Relaxed surfaces of CaO (Fm-3m)

Miller indices refer to the conventional cell with roughly a = 4.8 Å. A slab's termination, or an adsorbate's site, needn't be the most stable one. Unless it was free, the lattice is the bulk crystal's, which may come from another functional.

A (100) slab (7 Ca and 7 O atoms), relaxed in HSE06 with the first 6 atoms held:
14
Lattice="3.3777 0 0 0 3.3777 0 0 0 29.3504" pbc="T T F"
Ca 0 0 12.282
O 1.689 1.689 12.285
O 0 0 14.675
Ca 1.689 1.689 14.675
Ca 0 0 17.068
O 1.689 1.689 17.065
Ca 0 0 7.5
O 1.689 1.689 7.516
O 0 0 9.864
Ca 1.689 1.689 9.873
O 0 0 19.486
Ca 1.689 1.689 19.477
O 1.689 1.689 21.834
Ca 0 0 21.85
